Relaxed structures: AgIn2 with Bi on 8 of 16 In sites

The cell and atoms relaxed within their starting symmetry. The learned potential PET-MAD chose the sites of any additives.

The crystal (Ag2Bi2In2), relaxed in r2SCAN:
{"group": "Ima2", "cell": {"a": 5.847, "b": 7.185, "c": 7.081}, "sites": [["Ag", "4a", 0, 0, 0.2596], ["Bi", "4b", 0.25, 0.1511, 0.9045], ["In", "4b", 0.25, 0.67, 0.0859]]}
